Relaxed crystal structures

Mg2Al2Se5 (P-3m1), relaxed in rev-vdW-DF2:
{"group": "P-3m1", "cell": {"a": 3.895, "c": 16.065}, "sites": [["Mg", "2d", "1/3", "2/3", 0.0994], ["Al", "2d", "1/3", "2/3", 0.6689], ["Se", "1a", 0, 0, 0], ["Se", "2d", "1/3", "2/3", 0.3981], ["Se", "2d", "1/3", "2/3", 0.8126]]}

Mg2Ga2Se4S (P-3m1), relaxed in rev-vdW-DF2:
{"group": "P-3m1", "cell": {"a": 3.87, "c": 15.921}, "sites": [["Mg", "2d", "1/3", "2/3", 0.0935], ["Ga", "2d", "1/3", "2/3", 0.672], ["Se", "2d", "1/3", "2/3", 0.3988], ["Se", "2d", "1/3", "2/3", 0.8185], ["S", "1a", 0, 0, 0]]}

Mg2Al2Se3S2 (P-3m1), relaxed in rev-vdW-DF2:
{"group": "P-3m1", "cell": {"a": 3.832, "c": 15.698}, "sites": [["Mg", "2d", "1/3", "2/3", 0.1028], ["Al", "2d", "1/3", "2/3", 0.6753], ["Se", "1a", 0, 0, 0], ["Se", "2d", "1/3", "2/3", 0.395], ["S", "2d", "1/3", "2/3", 0.8141]]}

Mg2Al2Te2Se3 (P-3m1), relaxed in rev-vdW-DF2:
{"group": "P-3m1", "cell": {"a": 4.059, "c": 16.561}, "sites": [["Mg", "2d", "1/3", "2/3", 0.0949], ["Al", "2d", "1/3", "2/3", 0.6838], ["Te", "2d", "1/3", "2/3", 0.3935], ["Se", "1a", 0, 0, 0], ["Se", "2d", "1/3", "2/3", 0.8239]]}

Mg2Al2TeSe4 (P-3m1), relaxed in rev-vdW-DF2:
{"group": "P-3m1", "cell": {"a": 3.974, "c": 16.305}, "sites": [["Mg", "2d", "1/3", "2/3", 0.1109], ["Al", "2d", "1/3", "2/3", 0.6632], ["Te", "1a", 0, 0, 0], ["Se", "2d", "1/3", "2/3", 0.4006], ["Se", "2d", "1/3", "2/3", 0.8053]]}

Mg2Al2Se4S (P-3m1), relaxed in rev-vdW-DF2:
{"group": "P-3m1", "cell": {"a": 3.849, "c": 15.935}, "sites": [["Mg", "2d", "1/3", "2/3", 0.0932], ["Al", "2d", "1/3", "2/3", 0.6721], ["Se", "2d", "1/3", "2/3", 0.3968], ["Se", "2d", "1/3", "2/3", 0.8166], ["S", "1a", 0, 0, 0]]}

Mg2Al2Se4S (P3m1), relaxed in rev-vdW-DF2:
{"group": "P3m1", "cell": {"a": 3.863, "c": 15.881}, "sites": [["Se", "1a", 0, 0, 0], ["Mg", "1b", "1/3", "2/3", 0.1017], ["S", "1c", "2/3", "1/3", 0.1828], ["Al", "1c", "2/3", "1/3", 0.3202], ["Se", "1b", "1/3", "2/3", 0.3886], ["Se", "1c", "2/3", "1/3", 0.5955], ["Al", "1b", "1/3", "2/3", 0.6644], ["Se", "1b", "1/3", "2/3", 0.8094], ["Mg", "1c", "2/3", "1/3", 0.8996]]}

Mg2Ga2Se5 (P-3m1), relaxed in rev-vdW-DF2:
{"group": "P-3m1", "cell": {"a": 3.918, "c": 16.043}, "sites": [["Mg", "2d", "1/3", "2/3", 0.0997], ["Ga", "2d", "1/3", "2/3", 0.6687], ["Se", "1a", 0, 0, 0], ["Se", "2d", "1/3", "2/3", 0.4003], ["Se", "2d", "1/3", "2/3", 0.8145]]}

Mg2Ga2Te2Se3 (P-3m1), relaxed in rev-vdW-DF2:
{"group": "P-3m1", "cell": {"a": 4.071, "c": 16.5}, "sites": [["Mg", "2d", "1/3", "2/3", 0.0957], ["Ga", "2d", "1/3", "2/3", 0.6826], ["Te", "2d", "1/3", "2/3", 0.3951], ["Se", "1a", 0, 0, 0], ["Se", "2d", "1/3", "2/3", 0.825]]}
